Relaxed surfaces of Ta14NbRh (Cmmm)

Miller indices refer to the conventional cell with roughly a = 6.6 Å, b = 9.4 Å, c = 9.3 Å. A slab's termination, or an adsorbate's site, needn't be the most stable one. Unless it was free, the lattice is the bulk crystal's, which may come from another functional.

A (001) slab (2 Nb, 2 Rh and 28 Ta atoms), relaxed in r2SCAN with the first 16 atoms held:
32
Lattice="5.6955 0 0 -1.9197 5.3622 0 0 0 31.1677" pbc="T T F"
Ta 0 0 12.083
Ta 2.848 0 12.083
Ta -0.96 2.681 12.083
Ta 1.888 2.681 12.083
Ta 3.784 1.346 14.385
Ta -0.008 4.016 14.385
Ta 0.944 1.341 14.452
Ta 2.832 4.021 14.452
Rh 0 0 16.716
Ta 2.848 0 16.716
Ta -0.96 2.681 16.716
Nb 1.888 2.681 16.716
Ta 0.944 1.341 18.98
Ta 3.784 1.346 19.046
Ta -0.008 4.016 19.046
Ta 2.832 4.021 18.98
Ta 2.848 0 7.511
Ta -0.96 2.681 7.511
Nb 1.888 2.681 7.49
Rh 0 0 7.673
Ta 0.939 1.333 9.71
Ta 2.837 4.029 9.71
Ta 3.755 1.366 9.753
Ta 0.02 3.996 9.753
Ta 0 0 21.332
Ta 1.888 2.681 21.339
Ta 2.848 0 21.352
Ta -0.96 2.681 21.352
Ta 0.948 1.347 23.6
Ta 3.794 1.339 23.602
Ta -0.018 4.023 23.602
Ta 2.827 4.015 23.6

A (010) slab (3 Nb, 3 Rh and 42 Ta atoms), relaxed in r2SCAN with the first 16 atoms held:
48
Lattice="6.5581 0 0 0 9.2659 0 0 0 26.5519" pbc="T T F"
Ta 1.64 0 12.117
Ta 4.919 0 12.117
Ta 0 2.302 12.126
Ta 3.279 2.302 12.107
Ta 1.64 4.633 12.117
Ta 4.919 4.633 12.117
Ta 0 6.963 12.126
Ta 3.279 6.963 12.107
Ta 0 0 14.445
Ta 3.279 0 14.445
Ta 1.639 2.369 14.445
Ta 4.919 2.369 14.445
Nb 0 4.633 14.445
Rh 3.279 4.633 14.445
Ta 1.639 6.897 14.445
Ta 4.919 6.897 14.445
Ta 1.633 0 7.535
Ta 4.925 0 7.535
Ta 0 2.301 7.515
Ta 3.279 2.316 7.533
Ta 0 6.964 7.515
Ta 3.279 6.95 7.533
Ta 1.617 4.633 7.572
Ta 4.941 4.633 7.572
Ta 0 0 9.785
Ta 3.279 0 9.783
Ta 1.638 2.356 9.784
Ta 4.92 2.356 9.784
Rh 0 4.633 9.797
Nb 3.279 4.633 9.814
Ta 1.638 6.91 9.784
Ta 4.92 6.91 9.784
Ta 1.651 0 16.783
Ta 4.907 0 16.783
Ta 0 2.263 16.765
Ta 3.279 2.298 16.787
Ta 1.644 4.633 16.775
Ta 4.914 4.633 16.775
Ta 0 7.003 16.765
Ta 3.279 6.967 16.787
Rh 0 4.633 18.8
Ta 0 0 19.047
Ta 1.626 2.343 19.015
Ta 4.932 2.343 19.015
Nb 3.279 4.633 18.988
Ta 1.626 6.923 19.015
Ta 4.932 6.923 19.015
Ta 3.279 0 19.06

A (111) slab (3 Nb, 3 Rh and 42 Ta atoms), relaxed in r2SCAN with the first 16 atoms held:
48
Lattice="5.6955 0 0 1.9197 10.7056 0 0 0 26.5551" pbc="T T F"
Ta 3.784 1.319 12.115
Ta 0.944 1.379 12.144
Ta 2.848 4.01 12.118
Rh 5.695 4.01 12.118
Ta 4.751 6.641 12.091
Ta 1.912 6.701 12.12
Ta 3.808 9.363 12.118
Ta 6.655 9.363 12.118
Nb 1.888 2.667 14.438
Ta 4.736 2.667 14.438
Ta 6.64 5.298 14.412
Ta 3.784 5.353 14.45
Ta 2.848 8.02 14.438
Ta 5.695 8.02 14.438
Ta 7.607 10.687 14.426
Ta 2.832 0.036 14.464
Ta 3.835 1.329 7.546
Ta 0.965 1.356 7.535
Ta 5.729 3.979 7.548
Ta 6.609 9.291 7.531
Ta 2.923 4.086 7.58
Ta 4.771 6.675 7.582
Ta 3.817 9.394 7.554
Rh 1.891 6.693 7.736
Ta 2.844 0.004 9.791
Ta 5.689 0.004 9.778
Ta 1.919 2.672 9.781
Ta 4.764 2.704 9.815
Ta 0.97 5.345 9.794
Nb 3.836 5.331 9.807
Ta 2.852 8.003 9.769
Ta 5.671 8.05 9.815
Ta 2.83 3.953 16.74
Ta 0.923 1.326 16.768
Rh 3.788 1.326 16.753
Ta 5.684 4.005 16.754
Ta 1.877 6.672 16.764
Ta 4.735 6.677 16.756
Ta 3.78 9.35 16.75
Ta 6.636 9.402 16.782
Ta 2.847 0.039 18.959
Ta 4.718 2.611 18.977
Ta 1.866 2.678 19.027
Ta 3.761 5.314 18.983
Ta 6.618 5.307 19.006
Ta 5.681 8.016 18.991
Ta 2.828 8.056 19.002
Nb 5.692 0.001 19.061

A (110) slab (2 Nb, 2 Rh and 28 Ta atoms), relaxed in r2SCAN with the first 16 atoms held:
32
Lattice="5.6955 0 0 0 9.2659 0 0 0 24.2835" pbc="T T F"
Ta 1.912 2.302 10.125
Ta 4.751 2.369 10.13
Ta 4.751 6.897 10.13
Ta 1.912 6.963 10.125
Ta 0 0 11.471
Ta 2.848 0 11.471
Rh 0 4.633 11.471
Ta 2.848 4.633 11.471
Ta 3.784 2.302 12.818
Ta 0.944 2.369 12.812
Ta 0.944 6.897 12.812
Ta 3.784 6.963 12.818
Ta 1.888 0 14.152
Ta 4.736 0 14.152
Nb 1.888 4.633 14.152
Ta 4.736 4.633 14.152
Ta 5.536 2.259 7.572
Ta 2.697 2.358 7.605
Ta 2.697 6.908 7.605
Ta 5.536 7.007 7.572
Ta 1.023 0 8.749
Ta 3.918 0 8.722
Ta 0.997 4.633 8.74
Nb 3.822 4.633 8.739
Ta 2.798 2.347 15.542
Ta 5.678 2.251 15.512
Ta 2.798 6.919 15.542
Ta 5.678 7.015 15.512
Rh 3.867 4.633 16.492
Ta 1.005 4.633 16.608
Ta 1.155 0 16.731
Ta 3.932 0 16.667
